Relaxed structures from a DFT study of these cases:
- tetrakis(dimethylamido)hafnium adsorbed on a full inhibitor layer of bis(dimethylamino)dimethylsilane (bound by SiMe2(NMe2)2 + H* → SiC4H12N* + C2H7N; 1.4 per nm²) on Cu2O(100) with 5.6 bridging OH per nm² (a model of copper's native oxide)
- the reaction O-H* + Hf(NMe2)4 → O-Hf(NMe2)3* + HNMe2 (Hf(NMe2)4 = tetrakis(dimethylamido)hafnium) at a full inhibitor layer of bis(dimethylamino)dimethylsilane (bound by SiMe2(NMe2)2 + H* → SiC4H12N* + C2H7N; 1.4 per nm²) on Cu2O(100) with 5.6 bridging OH per nm² (a model of copper's native oxide)
- the reaction O-[C4H12NSi]* + Hf(NMe2)4 → O-Hf(NMe2)3* + [C4H12NSi]NMe2 (Hf(NMe2)4 = tetrakis(dimethylamido)hafnium) at a full inhibitor layer of bis(dimethylamino)dimethylsilane (bound by SiMe2(NMe2)2 + H* → SiC4H12N* + C2H7N; 1.4 per nm²) on Cu2O(100) with 5.6 bridging OH per nm² (a model of copper's native oxide)
- the reaction Hf(NMe2)4 → Hf(NMe2)3* + NMe2* (Hf(NMe2)4 = tetrakis(dimethylamido)hafnium) at a full inhibitor layer of bis(dimethylamino)dimethylsilane (bound by SiMe2(NMe2)2 + H* → SiC4H12N* + C2H7N; 1.4 per nm²) on Cu2O(100) with 5.6 bridging OH per nm² (a model of copper's native oxide)
- tetrakis(dimethylamido)hafnium adsorbed on a full inhibitor layer of bis(dimethylamino)dimethylsilane (bound by SiMe2(NMe2)2 + H* → SiC4H12N* + C2H7N; 1.4 per nm²), less one molecule per cell, on Cu2O(100) with 5.6 bridging OH per nm² (a model of copper's native oxide)
- the reaction O-H* + Hf(NMe2)4 → O-Hf(NMe2)3* + HNMe2 (Hf(NMe2)4 = tetrakis(dimethylamido)hafnium) at a full inhibitor layer of bis(dimethylamino)dimethylsilane (bound by SiMe2(NMe2)2 + H* → SiC4H12N* + C2H7N; 1.4 per nm²), less one molecule per cell, on Cu2O(100) with 5.6 bridging OH per nm² (a model of copper's native oxide)
- the reaction Hf(NMe2)4 → Hf(NMe2)3* + NMe2* (Hf(NMe2)4 = tetrakis(dimethylamido)hafnium) at a full inhibitor layer of bis(dimethylamino)dimethylsilane (bound by SiMe2(NMe2)2 + H* → SiC4H12N* + C2H7N; 1.4 per nm²), less one molecule per cell, on Cu2O(100) with 5.6 bridging OH per nm² (a model of copper's native oxide)
- the reaction O-[C4H12NSi]* + Hf(NMe2)4 → O-Hf(NMe2)3* + [C4H12NSi]NMe2 (Hf(NMe2)4 = tetrakis(dimethylamido)hafnium) at a full inhibitor layer of bis(dimethylamino)dimethylsilane (bound by SiMe2(NMe2)2 + H* → SiC4H12N* + C2H7N; 1.4 per nm²), less one molecule per cell, on Cu2O(100) with 5.6 bridging OH per nm² (a model of copper's native oxide)

They can include metastable forms and reference structures, such as a clean host or a free molecule. Learned potentials proposed many of the starting structures, and made any amorphous part.

A slab (C12Cu64H51HfN5O40Si), relaxed in r2SCAN+rVV10 with the first 56 atoms held:
174
Lattice="11.9648 0 0 0 11.9648 0 0 0 27.5" pbc="T T F"
H 2.984 0.804 6.008
H 8.967 0.816 6.012
H 5.975 3.802 6.002
H 11.955 3.81 6.005
H 2.991 6.791 6.003
H 8.97 6.787 6
H 5.982 9.79 6.003
H 11.963 9.783 6.015
O 5.976 2.989 6.521
O 11.957 2.994 6.521
O 2.989 5.976 6.522
O 8.971 5.975 6.521
O 5.98 8.975 6.521
O 11.962 8.967 6.53
O 2.984 11.954 6.526
O 8.966 11.963 6.525
Cu 1.565 0.014 7.71
Cu 4.402 0.014 7.711
Cu 7.549 0.019 7.711
Cu 10.384 0.017 7.71
Cu 1.411 3.013 7.706
Cu 4.558 3.011 7.706
Cu 7.394 3.013 7.707
Cu 10.54 3.014 7.707
Cu 1.57 6.001 7.706
Cu 4.406 5.999 7.708
Cu 7.552 5.999 7.706
Cu 10.388 6.001 7.708
Cu 1.416 8.988 7.714
Cu 4.563 8.997 7.706
Cu 7.397 8.995 7.708
Cu 10.542 8.988 7.713
O 5.975 0.001 8.656
O 2.984 2.989 8.651
O 8.967 2.991 8.653
O 5.98 5.982 8.652
O 11.962 5.983 8.652
O 2.992 8.972 8.655
O 8.968 8.971 8.656
O 11.957 11.963 8.655
Cu 2.983 1.487 9.713
Cu 5.978 1.505 9.71
Cu 8.969 1.488 9.714
Cu 11.959 1.503 9.708
Cu 2.985 4.491 9.708
Cu 5.98 4.481 9.716
Cu 8.97 4.493 9.71
Cu 11.96 4.482 9.714
Cu 2.989 7.469 9.715
Cu 5.978 7.486 9.708
Cu 8.969 7.469 9.718
Cu 11.961 7.485 9.71
Cu 2.986 10.476 9.71
Cu 5.977 10.463 9.717
Cu 8.969 10.476 9.71
Cu 11.958 10.46 9.715
O 8.988 0 10.792
O 6.015 2.991 10.797
O 11.88 2.987 10.789
O 3.058 5.976 10.783
O 8.972 5.98 10.791
O 0.06 8.97 10.794
O 5.887 8.972 10.787
O 2.976 11.959 10.786
Cu 4.479 0.006 11.839
Cu 1.431 2.973 11.825
Cu 4.504 2.988 11.846
Cu 1.563 5.933 11.839
Cu 10.49 5.951 11.829
Cu 7.413 8.987 11.804
Cu 10.484 8.975 11.796
Cu 7.489 0.036 11.855
Cu 10.484 0.003 11.866
Cu 7.471 3.035 11.926
Cu 10.412 3.016 11.906
Cu 4.538 5.97 11.879
Cu 7.502 5.988 11.893
Cu 1.511 8.909 11.93
Cu 4.439 8.926 11.926
Cu 1.503 11.951 11.879
O 2.958 2.957 12.843
O 8.948 9.014 12.805
O 5.977 0.068 12.899
O 0.05 5.896 12.862
O 0.014 11.953 12.947
O 8.947 3.082 13.028
O 6.019 5.97 12.972
O 2.976 8.859 13.045
Cu 3.025 1.396 13.805
Cu 11.931 4.347 13.848
Cu 3.061 4.487 13.85
Cu 8.983 7.48 13.817
Cu 11.871 7.49 13.754
Cu 6.012 10.46 13.845
Cu 8.968 10.562 13.794
Cu 8.999 1.461 13.887
Cu 5.859 1.642 13.85
Cu 11.919 1.554 13.899
Cu 6 4.373 13.886
Cu 9.108 4.679 13.943
Cu 6.033 7.59 13.855
Cu 11.868 10.364 13.856
Cu 3.074 10.471 13.912
Cu 3.163 7.284 13.983
O 11.694 8.89 14.935
O 6.068 9.04 15.02
O 3.039 11.954 15.006
O 8.968 11.958 15.011
O 11.833 2.969 15.083
O 3.144 5.825 15.095
O 9.094 6.139 15.077
O 5.998 2.997 15.156
H 6.875 2.756 15.547
H 6.921 9.052 15.474
H 9.789 11.934 15.519
H 3.828 0.078 15.559
H 0.664 2.975 15.63
H 9.909 6.339 15.586
H 3.917 5.635 15.711
H 6.837 5.648 16.125
H 0.912 6.1 16.267
H 2.095 1.86 16.393
H 9.389 2.722 16.491
H 2.795 3.489 16.498
H 2.224 8.163 16.522
H 5.911 7.081 16.562
Si 11.78 8.699 16.565
H 8.543 4.252 16.743
H 1.953 9.877 16.824
H 11.589 5.054 16.885
C 6.174 6.066 16.892
C 0.145 6.008 17.042
N 11.153 7.115 16.976
H 9.699 10.009 16.966
C 2.633 2.557 17.058
N 4.978 5.249 17.072
C 1.596 8.872 17.071
H 11.159 10.996 17.124
C 8.711 3.26 17.175
H 8.258 0.598 17.284
N 7.46 2.558 17.371
C 10.722 10.018 17.352
N 3.891 1.98 17.49
Hf 5.5 3.245 17.486
H 3.147 0.005 17.67
H 3.742 6.855 17.682
H 6.757 6.17 17.825
H 1.966 2.785 17.91
H 9.641 6.014 17.932
H 9.362 7.752 17.889
C 7.678 1.246 17.953
H 0.654 5.958 18.017
C 10.131 6.989 18.011
H 6.723 0.741 18.138
H 9.262 3.393 18.122
C 4.1 5.885 18.052
H 1.753 8.705 18.14
H 3.219 5.264 18.241
C 3.673 0.772 18.257
H 10.677 9.931 18.44
H 4.621 0.35 18.595
H 8.204 1.312 18.918
H 4.608 6.053 19.012
H 10.546 7.071 19.027
H 3.06 0.965 19.152
N 5.579 3.428 19.531
H 7.651 3.724 19.693
H 3.502 3.215 19.803
C 6.759 3.707 20.32
C 4.408 3.405 20.383
H 6.687 4.681 20.831
H 4.267 4.36 20.915
H 6.91 2.95 21.106
H 4.484 2.621 21.152

A slab (C12Cu64H51HfN5O40Si), relaxed in r2SCAN+rVV10 with the first 56 atoms held:
174
Lattice="11.9648 0 0 0 11.9648 0 0 0 27.5" pbc="T T F"
H 2.984 0.804 6.008
H 8.967 0.816 6.012
H 5.975 3.802 6.002
H 11.955 3.81 6.005
H 2.991 6.791 6.003
H 8.97 6.787 6
H 5.982 9.79 6.003
H 11.963 9.783 6.015
O 5.976 2.989 6.521
O 11.957 2.994 6.521
O 2.989 5.976 6.522
O 8.971 5.975 6.521
O 5.98 8.975 6.521
O 11.962 8.967 6.53
O 2.984 11.954 6.526
O 8.966 11.963 6.525
Cu 1.565 0.014 7.71
Cu 4.402 0.014 7.711
Cu 7.549 0.019 7.711
Cu 10.384 0.017 7.71
Cu 1.411 3.013 7.706
Cu 4.558 3.011 7.706
Cu 7.394 3.013 7.707
Cu 10.54 3.014 7.707
Cu 1.57 6.001 7.706
Cu 4.406 5.999 7.708
Cu 7.552 5.999 7.706
Cu 10.388 6.001 7.708
Cu 1.416 8.988 7.714
Cu 4.563 8.997 7.706
Cu 7.397 8.995 7.708
Cu 10.542 8.988 7.713
O 5.975 0.001 8.656
O 2.984 2.989 8.651
O 8.967 2.991 8.653
O 5.98 5.982 8.652
O 11.962 5.983 8.652
O 2.992 8.972 8.655
O 8.968 8.971 8.656
O 11.957 11.963 8.655
Cu 2.983 1.487 9.713
Cu 5.978 1.505 9.71
Cu 8.969 1.488 9.714
Cu 11.959 1.503 9.708
Cu 2.985 4.491 9.708
Cu 5.98 4.481 9.716
Cu 8.97 4.493 9.71
Cu 11.96 4.482 9.714
Cu 2.989 7.469 9.715
Cu 5.978 7.486 9.708
Cu 8.969 7.469 9.718
Cu 11.961 7.485 9.71
Cu 2.986 10.476 9.71
Cu 5.977 10.463 9.717
Cu 8.969 10.476 9.71
Cu 11.958 10.46 9.715
O 8.984 0.001 10.79
O 5.999 2.989 10.798
O 11.876 2.987 10.791
O 3.032 5.979 10.78
O 8.979 5.98 10.794
O 0.049 8.969 10.792
O 5.902 8.968 10.786
O 3.012 11.962 10.79
Cu 1.423 2.962 11.835
Cu 4.486 2.959 11.848
Cu 1.547 5.931 11.847
Cu 10.493 5.945 11.84
Cu 7.423 8.975 11.81
Cu 10.481 8.969 11.805
Cu 7.498 0.006 11.869
Cu 10.484 0.001 11.854
Cu 7.455 3.026 11.927
Cu 10.403 3.014 11.905
Cu 4.518 5.957 11.857
Cu 7.501 5.951 11.885
Cu 1.507 8.989 11.916
Cu 4.448 8.991 11.915
Cu 1.529 11.959 11.87
Cu 4.506 11.96 11.867
O 8.95 9.002 12.822
O 2.946 2.958 12.86
O 0.046 5.876 12.886
O 5.999 5.894 12.942
O 0.023 11.942 12.918
O 6.007 11.958 12.935
O 8.933 3.09 13.025
O 2.976 9.022 13.022
Cu 11.91 7.492 13.745
Cu 3.048 4.531 13.806
Cu 9.011 7.462 13.818
Cu 6.03 10.352 13.84
Cu 11.883 10.366 13.846
Cu 8.982 10.555 13.806
Cu 3.052 1.417 13.853
Cu 8.982 1.466 13.883
Cu 11.902 1.528 13.888
Cu 5.95 1.578 13.871
Cu 5.822 4.315 13.874
Cu 11.907 4.319 13.861
Cu 3.089 7.413 13.892
Cu 6.034 7.483 13.856
Cu 9.135 4.665 13.965
Cu 3.134 10.585 13.98
O 11.754 8.893 14.932
O 3.095 5.942 15.01
O 6.094 8.914 15.02
O 8.999 11.961 15.013
O 3.118 0.07 15.097
O 5.886 2.939 15.146
O 11.791 2.927 15.085
O 9.136 6.13 15.084
H 6.961 8.902 15.448
H 3.917 5.88 15.516
H 9.839 11.95 15.49
H 0.613 2.927 15.645
H 6.76 3.127 15.626
H 9.939 6.349 15.609
H 3.9 0.22 15.705
H 0.898 6.124 16.115
H 6.918 0.439 16.261
H 2.14 3.959 16.288
H 2.756 2.304 16.465
H 9.378 3.311 16.49
H 6.133 10.855 16.503
H 2.247 8.159 16.63
Si 11.797 8.7 16.56
H 11.638 5.05 16.806
H 1.957 9.885 16.838
H 7.894 5.361 16.851
C 0.187 6.01 16.937
N 11.177 7.102 16.943
H 9.688 9.971 16.937
C 6.259 11.853 16.944
C 2.581 3.244 17.006
N 4.972 0.559 17.106
H 8.768 1.755 17.071
C 1.596 8.891 17.119
H 11.131 10.981 17.112
N 7.392 3.33 17.236
C 8.75 2.831 17.258
C 10.706 9.997 17.336
Hf 5.455 2.559 17.49
H 6.29 5.106 17.527
N 3.809 3.764 17.565
C 7.329 4.748 17.564
H 3.237 5.801 17.738
H 3.936 10.765 17.652
H 1.826 3.047 17.789
H 0.761 5.961 17.874
H 6.788 11.724 17.905
H 9.433 7.666 17.99
C 4.132 11.776 18.034
H 9.836 5.952 18.069
C 10.259 6.96 18.071
H 3.166 0.308 18.159
H 9.238 3.016 18.23
H 1.712 8.78 18.201
C 3.585 4.955 18.35
H 10.652 9.91 18.423
H 7.705 4.945 18.581
H 4.499 5.255 18.866
H 10.754 7.108 19.043
H 4.601 11.678 19.024
H 2.816 4.785 19.122
N 5.637 2.433 19.528
H 7.732 2.399 19.663
H 3.553 2.419 19.834
C 6.854 2.348 20.306
C 4.483 2.371 20.404
H 6.908 1.409 20.879
H 4.467 1.442 20.995
H 6.921 3.168 21.039
H 4.481 3.206 21.123

A slab (C12Cu64H51HfN5O40Si), relaxed in r2SCAN+rVV10 with the first 56 atoms held:
174
Lattice="11.9648 0 0 0 11.9648 0 0 0 27.5" pbc="T T F"
H 2.984 0.804 6.008
H 8.967 0.816 6.012
H 5.975 3.802 6.002
H 11.955 3.81 6.005
H 2.991 6.791 6.003
H 8.97 6.787 6
H 5.982 9.79 6.003
H 11.963 9.783 6.015
O 5.976 2.989 6.521
O 11.957 2.994 6.521
O 2.989 5.976 6.522
O 8.971 5.975 6.521
O 5.98 8.975 6.521
O 11.962 8.967 6.53
O 2.984 11.954 6.526
O 8.966 11.963 6.525
Cu 1.565 0.014 7.71
Cu 4.402 0.014 7.711
Cu 7.549 0.019 7.711
Cu 10.384 0.017 7.71
Cu 1.411 3.013 7.706
Cu 4.558 3.011 7.706
Cu 7.394 3.013 7.707
Cu 10.54 3.014 7.707
Cu 1.57 6.001 7.706
Cu 4.406 5.999 7.708
Cu 7.552 5.999 7.706
Cu 10.388 6.001 7.708
Cu 1.416 8.988 7.714
Cu 4.563 8.997 7.706
Cu 7.397 8.995 7.708
Cu 10.542 8.988 7.713
O 5.975 0.001 8.656
O 2.984 2.989 8.651
O 8.967 2.991 8.653
O 5.98 5.982 8.652
O 11.962 5.983 8.652
O 2.992 8.972 8.655
O 8.968 8.971 8.656
O 11.957 11.963 8.655
Cu 2.983 1.487 9.713
Cu 5.978 1.505 9.71
Cu 8.969 1.488 9.714
Cu 11.959 1.503 9.708
Cu 2.985 4.491 9.708
Cu 5.98 4.481 9.716
Cu 8.97 4.493 9.71
Cu 11.96 4.482 9.714
Cu 2.989 7.469 9.715
Cu 5.978 7.486 9.708
Cu 8.969 7.469 9.718
Cu 11.961 7.485 9.71
Cu 2.986 10.476 9.71
Cu 5.977 10.463 9.717
Cu 8.969 10.476 9.71
Cu 11.958 10.46 9.715
O 8.984 0 10.792
O 6.021 2.991 10.796
O 11.884 2.987 10.789
O 3.055 5.976 10.784
O 8.96 5.98 10.791
O 0.065 8.97 10.794
O 5.888 8.971 10.786
O 2.971 11.959 10.786
Cu 4.474 0.004 11.839
Cu 1.435 2.976 11.826
Cu 4.51 2.988 11.845
Cu 1.558 5.932 11.837
Cu 10.479 5.952 11.827
Cu 7.413 8.985 11.803
Cu 10.487 8.973 11.794
Cu 7.484 0.036 11.854
Cu 10.482 0.007 11.862
Cu 7.474 3.038 11.928
Cu 10.416 3.022 11.906
Cu 4.531 5.965 11.885
Cu 7.492 5.985 11.896
Cu 1.516 8.91 11.93
Cu 4.442 8.927 11.926
Cu 1.498 11.955 11.877
O 2.964 2.961 12.841
O 8.95 9.009 12.801
O 5.972 0.067 12.898
O 0.04 5.896 12.856
O 0.009 11.96 12.947
O 8.951 3.094 13.028
O 6.011 5.964 12.979
O 2.98 8.861 13.046
Cu 11.873 7.489 13.749
Cu 3.021 1.401 13.806
Cu 8.975 7.478 13.817
Cu 11.872 10.367 13.847
Cu 6.016 10.459 13.842
Cu 8.972 10.562 13.782
Cu 9.004 1.47 13.88
Cu 5.859 1.64 13.851
Cu 11.922 1.562 13.899
Cu 5.994 4.366 13.894
Cu 11.927 4.357 13.856
Cu 3.048 4.488 13.854
Cu 9.102 4.689 13.948
Cu 6.037 7.588 13.853
Cu 3.069 10.475 13.911
Cu 3.151 7.285 13.986
O 11.709 8.892 14.927
O 6.079 9.038 15.018
O 3.031 11.958 15.006
O 8.983 11.961 14.994
O 11.843 2.976 15.088
O 3.117 5.827 15.101
O 9.08 6.145 15.087
O 5.986 2.989 15.162
H 6.935 9.049 15.465
H 9.81 11.935 15.492
H 3.824 0.078 15.553
H 6.858 2.748 15.58
H 0.68 2.983 15.625
H 9.897 6.349 15.594
H 3.883 5.635 15.72
H 6.793 5.684 16.147
H 0.902 6.103 16.246
H 2.073 1.82 16.443
H 9.4 2.786 16.492
H 2.75 3.461 16.528
H 2.223 8.173 16.536
H 5.834 7.096 16.585
Si 11.778 8.706 16.558
H 8.523 4.295 16.764
H 1.946 9.888 16.825
H 11.589 5.06 16.886
C 6.121 6.087 16.914
H 9.693 10.015 16.94
C 0.144 6.016 17.029
N 11.149 7.12 16.964
C 2.611 2.529 17.094
N 4.944 5.24 17.092
C 1.59 8.884 17.077
H 11.153 11.003 17.103
C 8.704 3.298 17.177
H 8.33 0.637 17.262
N 7.462 2.568 17.337
C 10.714 10.026 17.333
N 3.887 1.974 17.505
Hf 5.489 3.245 17.485
H 3.663 6.808 17.712
H 3.203 11.94 17.664
H 6.701 6.203 17.847
C 7.694 1.254 17.909
H 9.655 6.02 17.95
H 9.367 7.758 17.894
H 6.75 0.711 18.031
H 1.957 2.749 17.956
H 0.663 5.977 17.998
C 10.14 6.999 18.013
H 9.237 3.418 18.135
C 4.053 5.848 18.077
H 1.74 8.726 18.148
C 3.705 0.752 18.258
H 3.192 5.201 18.269
H 10.662 9.944 18.421
H 4.665 0.356 18.594
H 8.166 1.322 18.901
H 4.56 6.028 19.036
H 10.567 7.092 19.023
H 3.086 0.917 19.153
N 5.599 3.412 19.53
H 7.666 3.762 19.651
H 3.534 3.148 19.845
C 6.789 3.713 20.296
C 4.447 3.356 20.407
H 6.702 4.678 20.821
H 4.298 4.303 20.949
H 6.979 2.95 21.068
H 4.559 2.568 21.168

A slab (C4Cu64H27NO40Si), relaxed in r2SCAN+rVV10 with the first 56 atoms held:
137
Lattice="11.9648 0 0 0 11.9648 0 0 0 27.5" pbc="T T F"
H 2.984 0.804 6.008
H 8.967 0.816 6.012
H 5.975 3.802 6.002
H 11.955 3.81 6.005
H 2.991 6.791 6.003
H 8.97 6.787 6
H 5.982 9.79 6.003
H 11.963 9.783 6.015
O 5.976 2.989 6.521
O 11.957 2.994 6.521
O 2.989 5.976 6.522
O 8.971 5.975 6.521
O 5.98 8.975 6.521
O 11.962 8.967 6.53
O 2.984 11.954 6.526
O 8.966 11.963 6.525
Cu 1.565 0.014 7.71
Cu 4.402 0.014 7.711
Cu 7.549 0.019 7.711
Cu 10.384 0.017 7.71
Cu 1.411 3.013 7.706
Cu 4.558 3.011 7.706
Cu 7.394 3.013 7.707
Cu 10.54 3.014 7.707
Cu 1.57 6.001 7.706
Cu 4.406 5.999 7.708
Cu 7.552 5.999 7.706
Cu 10.388 6.001 7.708
Cu 1.416 8.988 7.714
Cu 4.563 8.997 7.706
Cu 7.397 8.995 7.708
Cu 10.542 8.988 7.713
O 5.975 0.001 8.656
O 2.984 2.989 8.651
O 8.967 2.991 8.653
O 5.98 5.982 8.652
O 11.962 5.983 8.652
O 2.992 8.972 8.655
O 8.968 8.971 8.656
O 11.957 11.963 8.655
Cu 2.983 1.487 9.713
Cu 5.978 1.505 9.71
Cu 8.969 1.488 9.714
Cu 11.959 1.503 9.708
Cu 2.985 4.491 9.708
Cu 5.98 4.481 9.716
Cu 8.97 4.493 9.71
Cu 11.96 4.482 9.714
Cu 2.989 7.469 9.715
Cu 5.978 7.486 9.708
Cu 8.969 7.469 9.718
Cu 11.961 7.485 9.71
Cu 2.986 10.476 9.71
Cu 5.977 10.463 9.717
Cu 8.969 10.476 9.71
Cu 11.958 10.46 9.715
O 8.976 0.001 10.792
O 6.016 2.99 10.798
O 11.924 2.986 10.791
O 3.033 5.978 10.783
O 8.972 5.98 10.791
O 0.011 8.969 10.789
O 5.913 8.97 10.787
O 2.995 11.961 10.79
Cu 1.471 2.96 11.842
Cu 1.542 5.934 11.846
Cu 10.483 5.937 11.837
Cu 7.424 8.988 11.828
Cu 10.457 8.978 11.822
Cu 4.485 0 11.867
Cu 7.482 0.01 11.862
Cu 10.47 0.003 11.866
Cu 4.515 2.973 11.861
Cu 7.495 3.023 11.901
Cu 10.456 3.006 11.905
Cu 4.515 5.969 11.868
Cu 7.495 5.986 11.882
Cu 1.481 8.953 11.889
Cu 4.443 8.971 11.893
Cu 1.51 11.953 11.872
O 5.986 0.009 12.93
O 2.988 2.952 12.886
O 0.034 5.871 12.879
O 6 5.967 12.949
O 8.941 9.02 12.858
O 0.007 11.939 12.929
O 8.977 3.07 13
O 2.958 8.967 12.979
Cu 3.035 4.515 13.849
Cu 8.969 7.462 13.831
Cu 11.901 7.477 13.754
Cu 8.94 10.576 13.838
Cu 3.012 1.403 13.873
Cu 0.028 1.529 13.898
Cu 8.97 1.466 13.893
Cu 6.009 1.579 13.881
Cu 0.046 4.319 13.865
Cu 6.002 4.391 13.889
Cu 3.042 7.369 13.877
Cu 6.009 7.552 13.878
Cu 6.009 10.397 13.874
Cu 11.893 10.358 13.855
Cu 2.999 10.547 13.909
Cu 9.081 4.644 13.952
O 11.77 8.88 14.938
O 8.901 0.018 15.041
O 3.075 5.93 15.043
O 2.999 0.007 15.087
O 0.025 2.934 15.097
O 5.981 2.982 15.086
O 9.055 6.103 15.073
O 5.994 8.977 15.058
H 3.918 5.919 15.514
H 3.826 0.006 15.586
H 9.693 0 15.592
H 0.854 2.926 15.592
H 6.805 2.976 15.589
H 9.867 6.301 15.587
H 6.817 8.972 15.563
H 0.881 6.086 16.172
Si 11.777 8.671 16.567
H 2.221 8.116 16.672
H 11.581 5.022 16.8
N 11.137 7.079 16.931
H 1.945 9.838 16.928
H 9.669 9.949 16.911
C 0.133 5.975 16.96
H 11.113 10.958 17.092
C 1.566 8.839 17.166
C 10.682 9.977 17.321
H 0.665 5.915 17.922
H 9.643 5.957 17.889
H 9.373 7.698 17.906
C 10.139 6.928 17.987
H 1.653 8.69 18.246
H 10.615 9.899 18.408
H 10.58 6.976 18.994

A slab (C12Cu64H51HfN5O40Si), relaxed in r2SCAN+rVV10 with the first 56 atoms held:
174
Lattice="11.9648 0 0 0 11.9648 0 0 0 27.5" pbc="T T F"
H 2.984 0.804 6.008
H 8.967 0.816 6.012
H 5.975 3.802 6.002
H 11.955 3.81 6.005
H 2.991 6.791 6.003
H 8.97 6.787 6
H 5.982 9.79 6.003
H 11.963 9.783 6.015
O 5.976 2.989 6.521
O 11.957 2.994 6.521
O 2.989 5.976 6.522
O 8.971 5.975 6.521
O 5.98 8.975 6.521
O 11.962 8.967 6.53
O 2.984 11.954 6.526
O 8.966 11.963 6.525
Cu 1.565 0.014 7.71
Cu 4.402 0.014 7.711
Cu 7.549 0.019 7.711
Cu 10.384 0.017 7.71
Cu 1.411 3.013 7.706
Cu 4.558 3.011 7.706
Cu 7.394 3.013 7.707
Cu 10.54 3.014 7.707
Cu 1.57 6.001 7.706
Cu 4.406 5.999 7.708
Cu 7.552 5.999 7.706
Cu 10.388 6.001 7.708
Cu 1.416 8.988 7.714
Cu 4.563 8.997 7.706
Cu 7.397 8.995 7.708
Cu 10.542 8.988 7.713
O 5.975 0.001 8.656
O 2.984 2.989 8.651
O 8.967 2.991 8.653
O 5.98 5.982 8.652
O 11.962 5.983 8.652
O 2.992 8.972 8.655
O 8.968 8.971 8.656
O 11.957 11.963 8.655
Cu 2.983 1.487 9.713
Cu 5.978 1.505 9.71
Cu 8.969 1.488 9.714
Cu 11.959 1.503 9.708
Cu 2.985 4.491 9.708
Cu 5.98 4.481 9.716
Cu 8.97 4.493 9.71
Cu 11.96 4.482 9.714
Cu 2.989 7.469 9.715
Cu 5.978 7.486 9.708
Cu 8.969 7.469 9.718
Cu 11.961 7.485 9.71
Cu 2.986 10.476 9.71
Cu 5.977 10.463 9.717
Cu 8.969 10.476 9.71
Cu 11.958 10.46 9.715
O 8.986 0 10.793
O 5.979 2.988 10.802
O 11.838 2.989 10.783
O 3.102 5.979 10.779
O 8.932 5.982 10.794
O 5.935 8.967 10.781
O 11.954 8.969 10.791
O 3.076 11.96 10.789
Cu 10.513 0.01 11.826
Cu 4.447 2.936 11.833
Cu 1.397 2.956 11.804
Cu 1.579 5.956 11.797
Cu 10.47 5.979 11.802
Cu 7.421 8.999 11.846
Cu 10.436 8.986 11.832
Cu 4.561 0.019 11.892
Cu 7.53 0.044 11.917
Cu 7.43 3.018 11.936
Cu 10.363 3.034 11.896
Cu 4.564 5.882 11.899
Cu 7.491 5.884 11.931
Cu 1.49 8.988 11.852
Cu 4.456 8.986 11.868
Cu 1.579 11.961 11.852
O 2.902 2.914 12.844
O 0.05 5.941 12.803
O 0.061 0.004 12.886
O 2.97 9.008 12.942
O 8.923 9.041 12.887
O 6.048 0.046 12.995
O 8.901 3.101 13.037
O 6.023 5.75 13.028
Cu 2.932 4.525 13.75
Cu 0.044 7.525 13.727
Cu 2.972 1.357 13.846
Cu 0.025 1.585 13.83
Cu -0.001 4.396 13.801
Cu 2.997 7.397 13.82
Cu 5.936 7.386 13.848
Cu 9.087 7.487 13.842
Cu 0.055 10.385 13.818
Cu 5.897 10.353 13.797
Cu 9.184 10.6 13.823
Cu 9.2 1.485 13.858
Cu 9.248 4.69 13.917
Cu 3.054 10.56 13.925
Cu 5.685 1.575 13.971
Cu 5.636 4.219 13.994
O 5.849 8.873 14.933
O 11.952 8.92 14.926
O 9.432 0.045 15.002
O 11.846 3.002 15.015
O 2.948 5.943 14.962
O 3.032 0.001 15.118
O 9.32 6.135 15.068
O 5.352 2.885 15.21
H 10.355 0.039 15.291
H 3.775 5.898 15.46
H 6.631 8.887 15.499
H 3.877 0.075 15.597
H 0.645 3.009 15.606
H 7.627 3.49 15.645
H 10.145 6.362 15.553
H 6.967 11.098 15.738
H 3.005 3.238 15.803
H 7.561 0.662 16.314
H 1.038 6.079 16.291
H 7.808 5.633 16.581
H 2.434 8.077 16.61
Si 0.041 8.728 16.556
C 6.962 11.757 16.625
H 1.852 2.253 16.736
N 7.548 3.518 16.665
H 6.125 5.078 16.664
C 2.616 3.049 16.808
H 2.217 9.813 16.823
H 9.16 2.187 16.918
H 9.628 3.894 16.903
H 9.981 10.128 16.934
N 5.635 0.182 17.039
C 7.141 4.892 17.028
H 11.703 5.091 16.966
N 11.313 7.163 16.958
H 4.732 10.234 16.961
Hf 5.602 2.212 17.149
C 0.278 6.04 17.074
C 1.816 8.834 17.101
H 11.478 11.042 17.136
C 8.861 3.188 17.237
H 2.118 3.967 17.161
C 10.995 10.081 17.34
H 7.528 11.253 17.426
N 3.674 2.633 17.695
C 4.883 11.075 17.653
H 9.521 7.859 17.825
H 0.792 6.023 18.048
H 9.787 6.121 17.953
C 10.282 7.096 17.989
H 3.902 11.439 17.966
H 7.154 4.982 18.113
H 1.926 8.715 18.183
H 8.783 3.207 18.324
H 10.93 9.976 18.425
H 5.402 10.682 18.542
H 2.321 1.617 18.958
C 3.119 2.374 19.013
H 10.688 7.222 19.005
N 6.27 2.432 19.122
H 7.181 0.54 19.229
H 2.667 3.281 19.445
H 5.403 4.313 19.473
H 3.89 2.013 19.691
C 7.025 1.431 19.84
C 6.051 3.582 19.964
H 8.019 1.795 20.156
H 6.99 4.094 20.246
H 6.505 1.114 20.76
H 5.561 3.3 20.911
